Relaxed structures from a DFT study of these cases:
- a C dangling bond (backed by three Si) with added F near the interface of SiO2 on the polar faces of 4H-SiC (model 3)
- a C dangling bond (backed by three Si) near the interface of SiO2 on the polar faces of 4H-SiC (model 3)

They can include metastable forms and reference structures, such as a clean host or a free molecule. Learned potentials proposed many of the starting structures, and made any amorphous part.

A periodic cell (C91FH7O62Si119, charge -2), relaxed in r2SCAN:
280
Lattice="11.0972 0 0 -0.4268 11.089 0 -0.2774 0.1456 26.3739" pbc="T T T"
Si 3.781 2.574 0.339
C 4.142 4.484 0.451
C 1.92 2.143 0.601
C 3.273 7.458 0.58
C 8.032 0.772 0.695
C 7.14 3.74 0.664
C 1.156 5.188 0.741
C 5.511 9.615 0.7
C 0.022 0.009 0.79
C 5.093 1.458 0.765
C 10.136 2.984 0.755
C 9.3 5.939 0.805
C 6.309 6.672 0.775
C 0.334 8.147 0.802
C 8.502 8.952 0.836
C 2.421 10.395 0.844
Si 2.887 5.671 1.222
Si 9.764 1.235 1.295
Si 6.682 1.994 1.316
Si 0.757 3.457 1.329
Si 8.844 4.207 1.328
Si 5.828 4.925 1.278
Si 5.016 7.917 1.304
Si 4.205 10.92 1.28
Si -0.097 6.424 1.37
Si 8.022 7.172 1.353
Si 2.039 8.642 1.369
Si 10.223 9.413 1.426
Si 7.168 10.167 1.378
Si 1.655 0.542 1.597
C 9.732 1.252 3.225
C 6.747 2.006 3.234
C 0.757 3.47 3.231
C 8.856 4.211 3.229
C 5.85 4.941 3.186
C 2.893 5.692 3.159
C 8.016 7.187 3.243
C 5.008 7.91 3.209
C 4.165 10.849 3.231
C 3.719 2.732 3.322
C -0.093 6.431 3.258
C 2.043 8.641 3.263
C 10.174 9.394 3.302
C 7.165 10.139 3.257
C 1.621 0.53 3.401
Si 6.291 0.285 3.849
Si 5.399 3.208 3.813
Si 2.493 3.942 3.823
Si 7.563 5.439 3.829
Si 4.584 6.175 3.819
Si 6.72 8.409 3.848
Si 3.358 1.056 3.887
Si 0.323 1.77 3.904
Si 8.435 2.483 3.85
Si 10.574 4.702 3.854
Si 1.625 6.91 3.854
Si 9.728 7.665 3.882
Si 3.748 9.151 3.865
Si 0.775 9.874 3.932
Si 8.877 10.63 3.879
C 7.577 5.454 5.742
C 4.588 6.188 5.737
C 6.303 0.274 5.762
C 3.325 1.002 5.806
C 0.329 1.767 5.799
C 8.448 2.492 5.761
C 5.463 3.239 5.752
C 2.447 3.997 5.764
C 10.572 4.718 5.762
C 1.615 6.931 5.765
C 9.721 7.671 5.782
C 6.722 8.406 5.755
C 3.743 9.142 5.775
C 0.763 9.88 5.822
C 8.871 10.626 5.781
Si 3.742 2.753 6.343
Si 1.62 0.531 6.41
Si 9.722 1.267 6.389
Si 6.728 2.007 6.358
Si 0.764 3.499 6.39
Si 8.866 4.223 6.359
Si 5.868 4.955 6.354
Si 2.885 5.697 6.379
Si -0.09 6.441 6.384
Si 8.008 7.176 6.367
Si 5.014 7.907 6.372
Si 2.044 8.648 6.406
Si 10.148 9.395 6.41
Si 7.155 10.131 6.374
Si 4.17 10.87 6.39
C 1.605 0.535 8.319
C 9.72 1.262 8.278
C 6.727 2 8.256
C 3.736 2.756 8.26
C 0.76 3.496 8.294
C 8.874 4.233 8.255
C 5.867 4.973 8.256
C 2.888 5.713 8.285
C -0.086 6.458 8.29
C 8.017 7.185 8.266
C 5.015 7.916 8.277
C 2.038 8.658 8.312
C 10.149 9.402 8.315
C 7.161 10.122 8.275
C 4.169 10.871 8.287
Si 7.157 3.738 8.845
Si 8.011 0.766 8.872
Si 5.005 1.522 8.876
Si 2.045 2.267 8.921
Si 10.149 2.987 8.884
Si 4.155 4.472 8.89
Si 1.185 5.222 8.918
Si 9.303 5.963 8.887
Si 6.311 6.696 8.879
Si 3.311 7.424 8.929
Si 0.334 8.18 8.949
Si 8.447 8.899 8.925
Si 5.449 9.641 8.894
Si 2.462 10.387 8.924
Si 10.566 11.13 8.939
C 7.163 3.745 10.719
C 8.005 0.758 10.754
C 4.995 1.526 10.773
C 2.046 2.278 10.843
C 10.148 2.982 10.773
C 4.148 4.481 10.797
C 1.178 5.232 10.829
C 9.32 5.973 10.784
C 6.321 6.706 10.767
C 5.446 9.64 10.789
C 2.457 10.396 10.831
C 3.302 7.425 10.852
C 0.34 8.2 10.882
C 8.458 8.894 10.852
C -0.54 11.142 10.86
Si 6.723 2.012 11.294
Si 8.881 4.237 11.323
Si 5.876 4.976 11.32
Si 1.608 0.55 11.449
Si 9.668 1.282 11.437
Si 0.741 3.506 11.421
Si 8.026 7.15 11.448
Si 5.027 7.912 11.404
Si 7.157 10.129 11.401
Si 4.174 10.883 11.402
Si 3.761 2.772 11.474
Si 2.874 5.694 11.483
Si -0.083 6.47 11.473
Si 2.052 8.688 11.505
Si 10.152 9.427 11.526
C 6.718 1.997 13.111
C 5.858 4.987 13.144
C 8.908 4.253 13.152
C 1.607 0.589 13.34
C 0.711 3.518 13.309
C 5.032 7.884 13.284
C 7.143 10.11 13.283
C 4.193 10.885 13.295
C 9.615 1.297 13.369
C -0.058 6.488 13.4
C 8.03 7.109 13.386
C 3.793 2.785 13.465
C 2.866 5.677 13.455
C 2.084 8.721 13.453
C 10.159 9.458 13.5
Si 6.327 0.335 13.79
Si 3.362 1.03 13.926
Si 0.24 1.796 13.855
Si 8.286 2.652 13.875
Si 5.649 3.3 13.906
Si 10.518 4.762 13.898
Si 7.539 5.265 13.899
Si 4.633 6.144 13.875
Si 6.744 8.353 13.862
Si 9.72 7.682 14.033
Si 3.858 9.164 13.981
Si 8.783 10.66 14.014
Si 2.388 3.917 14.057
Si 1.653 6.995 14.055
Si 0.81 9.995 14.085
C 7.167 3.727 15.128
O 6.455 0.56 15.411
O 0.083 1.872 15.471
O 10.224 4.846 15.532
O 4.847 5.968 15.491
H 9.709 7.648 15.518
O 6.71 8.263 15.492
O 3.421 0.873 15.553
O 4.231 9.154 15.619
O 2.039 3.648 15.699
O 1.77 7.189 15.7
O 1.021 10.254 15.736
O 8.467 10.678 15.654
H 7.174 3.721 16.213
Si 0.996 2.661 16.538
Si 5.556 8.762 16.514
Si 7.122 11.114 16.473
Si 2.403 0.191 16.603
Si 10.51 4.906 17.119
Si 4.722 6.067 17.087
Si 1.871 6.763 17.259
O 6.31 9.964 17.303
O 1.692 1.459 17.354
O 7.942 1.21 17.48
O -0.026 3.438 17.528
O 0.61 5.86 17.545
O 3.193 5.889 17.526
O 5.22 7.551 17.532
O 5.55 4.879 17.775
O 2.765 10.573 17.806
O 9.31 5.562 17.997
O 1.828 7.876 18.432
Si 7.65 1.696 18.975
O 7.108 3.221 18.994
Si 5.775 4.12 19.183
Si 9.608 6.333 19.427
O 10.494 7.713 19.396
Si 2.608 10.586 19.419
O 4.528 3.168 19.569
O 6.553 0.736 19.693
Si 0.895 8.289 19.711
O 9.039 1.62 19.802
O 1.163 9.901 19.783
O 3.865 9.677 19.907
O 8.161 6.736 20.005
O 3.075 0.994 20.054
O 5.992 5.241 20.319
O 10.403 5.219 20.304
O 5.863 7.883 20.568
Si 3.875 2.237 20.741
Si 6.772 6.568 20.816
Si 4.79 8.999 21.057
O 1.303 7.761 21.19
Si 6.3 0.664 21.312
Si 9.087 1.719 21.418
O 5.032 1.589 21.666
O 2.979 3.18 21.681
O 5.625 10.215 21.739
O 9.486 3.218 21.818
Si 10.384 4.556 21.783
O 2.808 5.843 21.878
O 10.101 0.643 22.047
O 7.609 1.329 21.98
O 3.774 8.275 22.06
O 0.749 4.245 22.337
Si 2.452 7.379 22.28
O 7.118 6.33 22.377
Si 2.347 4.418 22.507
O 9.675 5.639 22.724
O 8.603 9.635 23.254
Si 8.282 5.97 23.444
Si 9.418 11.022 23.484
O 2.012 7.617 23.848
O 2.735 4.537 24.06
O -0.224 10.857 24.153
O 8.611 7.27 24.317
Si 7.971 8.724 24.443
O 8.989 0.851 24.483
O 5.413 4.372 24.482
O 7.929 4.808 24.476
O 6.37 8.582 24.545
O 7.067 2.412 24.641
O 5.991 11.063 24.642
O 4.18 6.575 24.689
O 3.894 9.216 24.707
Si 4.01 4.979 24.996
F 3.514 2.505 25.088
Si 3.169 7.796 25.051
Si 7.541 1.001 25.229
Si 6.787 3.881 25.179
Si 5.348 9.696 25.228
Si 0.72 0.338 25.575
O 1.042 1.955 25.616
O 8.503 9.406 25.798
O 1.713 10.602 25.799
H 9.891 3.138 26.031
H 0.815 5.318 26.016
H 9.054 6.095 26.091
H 6.05 6.84 26.054
H 0.042 8.311 26.078

A periodic cell (C91FH7O62Si119, charge -1, net moment 1 μB), relaxed in r2SCAN:
280
Lattice="11.0972 0 0 -0.4268 11.089 0 -0.2774 0.1456 26.3739" pbc="T T T"
Si 3.736 2.637 0.441
C 4.136 4.507 0.465
C 1.902 2.155 0.612
C 3.262 7.471 0.577
C 8.02 0.779 0.687
C 10.124 2.994 0.746
C 7.138 3.754 0.667
C 1.149 5.198 0.734
C 5.497 9.63 0.695
C 0.014 0.02 0.778
C 9.293 5.951 0.8
C 6.304 6.687 0.766
C 0.324 8.156 0.794
C 8.493 8.964 0.826
C 2.405 10.401 0.843
C 5.052 1.497 0.945
Si 2.875 5.695 1.223
Si 9.762 1.246 1.291
Si 0.737 3.472 1.326
Si 8.847 4.224 1.33
Si 5.828 4.946 1.282
Si 8.018 7.183 1.349
Si 5.004 7.92 1.302
Si 4.179 10.865 1.325
Si 6.743 2.025 1.352
Si -0.104 6.434 1.366
Si 2.023 8.644 1.37
Si 10.215 9.422 1.419
Si 7.162 10.171 1.38
Si 1.635 0.547 1.598
C 9.731 1.256 3.217
C 6.753 2.008 3.242
C 0.755 3.473 3.223
C 8.858 4.216 3.226
C 5.853 4.947 3.183
C 2.893 5.696 3.153
C 8.014 7.193 3.236
C 5.007 7.913 3.203
C 4.166 10.845 3.241
C 3.736 2.72 3.255
C -0.095 6.436 3.251
C 2.04 8.643 3.26
C 10.172 9.4 3.294
C 7.163 10.143 3.253
C 1.619 0.532 3.397
Si 5.411 3.218 3.815
Si 2.491 3.947 3.804
Si 7.567 5.447 3.833
Si 4.583 6.18 3.82
Si 6.299 0.281 3.861
Si 3.353 1.047 3.887
Si 0.321 1.773 3.904
Si 8.449 2.491 3.859
Si 10.575 4.71 3.855
Si 1.62 6.912 3.856
Si 9.726 7.67 3.882
Si 6.72 8.41 3.851
Si 3.743 9.139 3.875
Si 0.771 9.874 3.935
Si 8.878 10.633 3.88
C 5.458 3.238 5.74
C 2.459 3.987 5.741
C 7.579 5.455 5.738
C 4.59 6.191 5.73
C 6.304 0.275 5.76
C 3.328 1.01 5.794
C 0.328 1.768 5.792
C 8.449 2.494 5.758
C 10.576 4.719 5.757
C 1.616 6.929 5.761
C 9.722 7.673 5.777
C 6.723 8.408 5.751
C 3.742 9.144 5.773
C 0.764 9.882 5.818
C 8.871 10.628 5.776
Si 1.619 0.532 6.41
Si 9.723 1.267 6.392
Si 6.728 2.008 6.36
Si 3.745 2.753 6.357
Si 0.767 3.497 6.385
Si 8.869 4.226 6.362
Si 5.869 4.959 6.354
Si 2.889 5.696 6.374
Si -0.089 6.443 6.386
Si 8.009 7.179 6.37
Si 5.016 7.909 6.376
Si 2.043 8.647 6.41
Si 10.148 9.396 6.413
Si 7.158 10.13 6.378
Si 4.17 10.871 6.392
C 6.727 2.002 8.25
C 5.868 4.971 8.249
C 1.607 0.536 8.312
C 9.722 1.263 8.273
C 3.738 2.756 8.258
C 0.764 3.496 8.284
C 8.876 4.234 8.25
C 2.888 5.709 8.275
C -0.085 6.458 8.286
C 8.018 7.186 8.261
C 5.016 7.915 8.272
C 2.038 8.658 8.307
C 10.15 9.402 8.311
C 7.162 10.123 8.271
C 4.169 10.872 8.281
Si 7.16 3.738 8.845
Si 8.013 0.766 8.873
Si 5.007 1.522 8.878
Si 2.046 2.267 8.922
Si 10.151 2.988 8.883
Si 4.157 4.472 8.892
Si 1.186 5.223 8.917
Si 9.305 5.964 8.888
Si 6.312 6.696 8.878
Si 3.311 7.422 8.928
Si 8.448 8.899 8.927
Si 5.449 9.641 8.894
Si 2.462 10.386 8.925
Si 10.567 11.13 8.939
Si 0.334 8.18 8.95
C 8.006 0.758 10.749
C 7.165 3.745 10.714
C 4.997 1.525 10.769
C 2.047 2.278 10.838
C 10.151 2.982 10.767
C 4.149 4.48 10.793
C 1.179 5.231 10.823
C 9.322 5.973 10.779
C 6.322 6.704 10.762
C 3.303 7.423 10.845
C 8.459 8.894 10.848
C 5.447 9.639 10.784
C 2.458 10.395 10.826
C 0.34 8.199 10.877
C -0.538 11.142 10.855
Si 6.725 2.011 11.294
Si 8.883 4.236 11.322
Si 5.877 4.976 11.32
Si 1.609 0.549 11.449
Si 9.67 1.282 11.436
Si 0.743 3.506 11.421
Si 8.027 7.149 11.448
Si 5.027 7.91 11.403
Si 7.158 10.128 11.4
Si 4.175 10.882 11.402
Si 3.763 2.771 11.475
Si 2.875 5.693 11.483
Si -0.082 6.469 11.472
Si 2.053 8.687 11.504
Si 10.153 9.427 11.525
C 6.719 1.996 13.108
C 8.91 4.252 13.148
C 5.859 4.986 13.14
C 1.609 0.587 13.336
C 0.712 3.516 13.305
C 5.032 7.882 13.28
C 7.144 10.108 13.279
C 4.195 10.883 13.291
C 9.616 1.296 13.365
C 2.868 5.675 13.45
C -0.058 6.486 13.396
C 8.031 7.108 13.381
C 2.086 8.719 13.447
C 3.794 2.783 13.46
C 10.16 9.457 13.495
Si 6.329 0.334 13.789
Si 3.364 1.028 13.925
Si 0.241 1.794 13.854
Si 8.288 2.651 13.873
Si 5.65 3.299 13.904
Si 10.518 4.76 13.897
Si 7.54 5.263 13.897
Si 4.635 6.142 13.873
Si 6.745 8.352 13.86
Si 9.721 7.681 14.031
Si 3.859 9.162 13.978
Si 8.784 10.658 14.011
Si 2.39 3.915 14.056
Si 1.654 6.993 14.051
Si 0.812 9.993 14.082
C 7.168 3.726 15.125
O 6.459 0.56 15.407
O 0.086 1.869 15.468
O 10.222 4.842 15.53
O 4.849 5.965 15.488
H 9.71 7.648 15.514
O 6.71 8.261 15.489
O 3.424 0.867 15.551
O 4.232 9.153 15.614
O 8.469 10.675 15.649
O 2.042 3.645 15.694
O 1.771 7.187 15.694
O 1.023 10.25 15.731
H 7.176 3.721 16.21
Si 1 2.656 16.537
Si 5.556 8.76 16.511
Si 7.126 11.111 16.47
Si 2.404 0.184 16.601
Si 10.51 4.899 17.117
Si 4.721 6.066 17.083
Si 1.87 6.758 17.252
O 6.311 9.963 17.3
O 1.696 1.454 17.352
O 7.948 1.206 17.477
O -0.021 3.433 17.525
O 0.607 5.859 17.539
O 3.192 5.885 17.52
O 5.218 7.55 17.53
O 5.549 4.88 17.775
O 2.761 10.561 17.805
O 9.311 5.547 18.002
O 1.827 7.871 18.426
Si 7.65 1.695 18.968
O 7.101 3.216 18.99
Si 5.769 4.116 19.179
Si 9.611 6.321 19.428
O 10.493 7.703 19.399
Si 2.609 10.572 19.418
O 4.521 3.163 19.564
O 6.563 0.726 19.691
Si 0.896 8.275 19.706
O 9.038 1.635 19.801
O 1.167 9.885 19.794
O 3.868 9.664 19.908
O 8.165 6.721 20.013
O 3.078 0.98 20.053
O 5.988 5.23 20.324
O 10.411 5.211 20.311
O 5.866 7.873 20.583
Si 3.876 2.225 20.731
Si 6.773 6.555 20.816
Si 4.789 8.99 21.06
O 1.309 7.729 21.181
Si 6.301 0.657 21.305
Si 9.082 1.729 21.413
O 5.037 1.586 21.66
O 2.976 3.161 21.679
O 5.621 10.21 21.746
O 9.477 3.225 21.836
Si 10.39 4.554 21.789
O 2.818 5.825 21.93
O 10.104 0.654 22.04
O 7.611 1.32 21.985
O 3.772 8.267 22.068
Si 2.45 7.369 22.28
O 0.75 4.231 22.357
O 7.123 6.312 22.381
Si 2.349 4.388 22.519
O 9.695 5.647 22.735
O 8.609 9.638 23.251
Si 8.295 5.967 23.438
Si 9.421 11.028 23.467
O 1.993 7.623 23.848
O 2.757 4.447 24.081
O -0.224 10.874 24.149
O 8.599 7.268 24.325
Si 7.973 8.726 24.434
O 8.983 0.854 24.471
O 5.426 4.398 24.501
O 7.956 4.797 24.476
O 6.369 8.599 24.538
O 7.027 2.411 24.67
O 4.149 6.569 24.69
O 3.883 9.216 24.708
O 5.951 11.089 24.669
Si 4.007 4.975 24.996
Si 3.147 7.799 25.043
Si 7.545 1.001 25.214
F 3.641 2.431 25.222
Si 6.8 3.899 25.177
Si 5.337 9.694 25.216
Si 0.725 0.351 25.566
O 1.069 1.967 25.617
O 8.492 9.421 25.791
O 1.716 10.61 25.798
H 9.878 3.153 26.022
H 0.809 5.33 26.009
H 6.043 6.849 26.045
H 9.048 6.104 26.086
H 0.036 8.318 26.07

A periodic cell (C91FH7O62Si119), relaxed in r2SCAN:
280
Lattice="11.0972 0 0 -0.4268 11.089 0 -0.2774 0.1456 26.3739" pbc="T T T"
Si 3.654 2.717 0.362
C 4.093 4.561 0.416
C 1.841 2.197 0.535
C 3.228 7.521 0.558
C 7.889 0.846 0.71
C 10.068 3.02 0.72
C 7.083 3.789 0.674
C 1.111 5.235 0.7
C 5.414 9.756 0.721
C 11.054 0.061 0.77
C 9.254 5.982 0.794
C 6.259 6.749 0.763
C 0.289 8.193 0.785
C 8.444 9.012 0.826
C 2.355 10.452 0.856
Si 2.841 5.744 1.177
Si 9.693 1.283 1.291
Si 0.685 3.502 1.268
Si 8.811 4.251 1.326
Si 5.791 4.994 1.272
Si -0.136 6.465 1.348
Si 7.986 7.22 1.347
Si 4.957 7.989 1.302
Si 1.994 8.679 1.366
Si 10.177 9.453 1.415
Si 7.109 10.218 1.39
Si 6.625 2.116 1.463
Si 4.085 10.982 1.452
Si 1.581 0.59 1.58
C 4.679 1.851 1.567
C 3.967 2.517 3.081
C 2.917 5.675 3.105
C 9.745 1.255 3.213
C 0.79 3.452 3.167
C 8.877 4.215 3.221
C 5.866 4.936 3.18
C -0.088 6.435 3.232
C 8.017 7.197 3.233
C 5.011 7.903 3.201
C 6.816 2.003 3.31
C 2.045 8.63 3.254
C 10.175 9.403 3.288
C 7.166 10.143 3.261
C 4.178 10.787 3.312
C 1.641 0.531 3.384
Si 2.55 3.901 3.679
Si 10.604 4.708 3.836
Si 7.59 5.451 3.833
Si 4.603 6.171 3.811
Si 1.627 6.893 3.84
Si 6.322 0.266 3.906
Si 3.378 0.953 3.935
Si 0.338 1.76 3.892
Si 8.498 2.49 3.885
Si 5.52 3.21 3.875
Si 9.734 7.669 3.878
Si 6.726 8.407 3.857
Si 3.749 9.094 3.903
Si 0.776 9.862 3.93
Si 8.886 10.63 3.885
C 2.522 3.932 5.645
C 10.609 4.703 5.735
C 7.603 5.444 5.734
C 4.614 6.179 5.716
C 1.639 6.904 5.741
C 6.324 0.262 5.785
C 3.348 0.998 5.804
C 0.347 1.75 5.776
C 8.479 2.486 5.772
C 5.48 3.227 5.756
C 9.742 7.661 5.769
C 6.739 8.397 5.753
C 3.756 9.12 5.788
C 0.783 9.868 5.81
C 8.888 10.618 5.777
Si 2.919 5.668 6.339
Si 1.631 0.515 6.416
Si 9.745 1.253 6.4
Si 6.761 1.993 6.379
Si 3.775 2.731 6.371
Si 0.802 3.474 6.35
Si 8.9 4.217 6.365
Si 5.895 4.956 6.362
Si -0.068 6.428 6.379
Si 8.03 7.169 6.373
Si 5.036 7.893 6.385
Si 2.058 8.625 6.413
Si 10.165 9.383 6.415
Si 7.18 10.114 6.393
Si 4.193 10.847 6.409
C 8.903 4.224 8.245
C 5.892 4.959 8.246
C 2.909 5.683 8.244
C 1.628 0.519 8.307
C 9.747 1.248 8.272
C 6.752 1.99 8.255
C 3.761 2.741 8.254
C 0.799 3.483 8.253
C -0.063 6.443 8.274
C 8.04 7.173 8.259
C 5.037 7.897 8.272
C 2.055 8.639 8.302
C 10.17 9.388 8.308
C 7.184 10.108 8.277
C 4.188 10.856 8.285
Si 7.186 3.727 8.848
Si 8.038 0.752 8.88
Si 5.03 1.506 8.885
Si 2.068 2.252 8.921
Si 10.18 2.976 8.874
Si 4.18 4.458 8.89
Si 1.209 5.207 8.905
Si 9.328 5.953 8.889
Si 6.337 6.683 8.884
Si 3.33 7.401 8.92
Si 8.47 8.885 8.934
Si 5.471 9.624 8.901
Si 2.481 10.367 8.928
Si -0.509 11.114 8.944
Si 0.353 8.163 8.951
C 7.187 3.732 10.711
C 8.028 0.745 10.75
C 5.018 1.511 10.768
C 2.068 2.264 10.831
C 10.176 2.97 10.757
C 4.17 4.466 10.785
C 1.201 5.216 10.809
C 9.343 5.96 10.775
C 6.344 6.691 10.761
C 3.322 7.405 10.834
C 8.48 8.88 10.848
C 5.468 9.625 10.784
C 2.478 10.38 10.822
C 0.36 8.184 10.873
C -0.517 11.127 10.853
Si 6.746 1.999 11.297
Si 8.907 4.223 11.32
Si 5.898 4.962 11.321
Si 1.63 0.536 11.449
Si 9.693 1.27 11.437
Si 0.765 3.493 11.418
Si 5.047 7.895 11.402
Si 7.179 10.114 11.405
Si 4.195 10.868 11.405
Si 3.783 2.758 11.475
Si 2.894 5.678 11.48
Si -0.061 6.454 11.47
Si 8.049 7.135 11.452
Si 2.073 8.671 11.501
Si 10.174 9.412 11.529
C 6.739 1.983 13.107
C 8.929 4.238 13.143
C 5.877 4.972 13.138
C 1.629 0.575 13.332
C 0.732 3.504 13.299
C 5.05 7.869 13.275
C 7.164 10.095 13.28
C 4.215 10.871 13.289
C 9.637 1.284 13.362
C 2.885 5.662 13.44
C -0.039 6.471 13.39
C 8.051 7.094 13.38
C 2.105 8.706 13.439
C 3.813 2.77 13.456
C 10.179 9.444 13.493
Si 6.348 0.321 13.792
Si 3.383 1.015 13.924
Si 0.262 1.782 13.852
Si 8.307 2.638 13.873
Si 5.67 3.286 13.905
Si 10.536 4.746 13.897
Si 7.559 5.25 13.895
Si 4.651 6.13 13.87
Si 6.763 8.338 13.861
Si 1.671 6.98 14.045
Si 9.741 7.667 14.03
Si 3.878 9.149 13.976
Si 8.803 10.647 14.014
Si 2.409 3.903 14.053
Si 0.831 9.98 14.079
C 7.188 3.715 15.123
O 6.478 0.552 15.409
O 3.443 0.853 15.548
O 0.105 1.863 15.464
O 10.231 4.825 15.527
O 4.854 5.954 15.483
H 9.732 7.632 15.513
O 6.725 8.244 15.488
O 4.249 9.141 15.609
O 2.062 3.636 15.688
O 1.784 7.178 15.684
O 1.04 10.238 15.724
O 8.486 10.67 15.651
H 7.195 3.711 16.208
Si 1.021 2.648 16.534
Si 5.572 8.746 16.511
Si 7.142 11.101 16.476
Si 2.421 0.172 16.598
Si 10.519 4.885 17.117
Si 4.722 6.056 17.08
Si 1.872 6.754 17.245
O 1.716 1.444 17.346
O 6.326 9.948 17.298
O 7.958 1.191 17.493
O 0.002 3.426 17.524
O 0.603 5.862 17.528
O 3.192 5.882 17.517
O 5.228 7.538 17.527
O 5.542 4.864 17.767
O 2.769 10.545 17.805
O 9.317 5.514 18.014
O 1.822 7.87 18.414
Si 7.638 1.688 18.977
O 7.075 3.202 18.993
Si 5.748 4.108 19.176
Si 9.605 6.307 19.431
O 10.482 7.691 19.388
Si 2.596 10.561 19.414
O 4.494 3.164 19.565
O 6.555 0.713 19.703
Si 0.883 8.269 19.689
O 9.017 1.658 19.828
O 1.152 9.877 19.786
O 3.85 9.654 19.921
O 3.058 0.97 20.046
O 8.155 6.704 20.011
O 5.964 5.229 20.317
O 10.408 5.218 20.342
O 5.859 7.874 20.593
Si 3.848 2.218 20.722
Si 6.759 6.547 20.808
Si 4.774 8.984 21.069
O 1.301 7.714 21.162
Si 6.275 0.654 21.312
Si 9.04 1.766 21.436
O 5.007 1.584 21.659
O 2.935 3.147 21.671
Si 10.367 4.572 21.822
O 5.594 10.209 21.764
O 9.418 3.265 21.87
O 7.575 1.331 22.006
O 2.783 5.812 21.991
O 10.069 0.708 22.084
O 3.76 8.248 22.078
Si 2.422 7.371 22.278
O 0.717 4.216 22.412
O 7.106 6.298 22.376
Si 2.321 4.359 22.535
O 9.695 5.684 22.769
O 8.522 9.684 23.256
Si 8.277 5.995 23.441
Si 9.356 11.057 23.485
O 1.942 7.664 23.84
O 2.781 4.363 24.099
O -0.289 10.852 24.162
O 8.526 7.309 24.327
Si 7.909 8.769 24.445
O 8.934 0.873 24.523
O 5.422 4.472 24.496
O 7.956 4.835 24.506
O 4.098 6.625 24.65
O 6.307 8.665 24.602
O 6.989 2.463 24.662
O 3.824 9.278 24.709
O 5.873 11.162 24.671
Si 3.994 5.041 24.96
Si 3.097 7.855 25.02
Si 7.479 1.053 25.222
Si 6.782 3.947 25.177
Si 5.264 9.775 25.231
F 3.866 2.25 25.329
Si 0.676 0.361 25.551
O 1.024 1.982 25.554
O 8.466 9.453 25.796
O 1.687 10.652 25.806
H 9.809 3.165 25.996
H 0.767 5.379 25.974
H 6.01 6.895 26.042
H 9.009 6.13 26.08
H 0.009 8.353 26.061
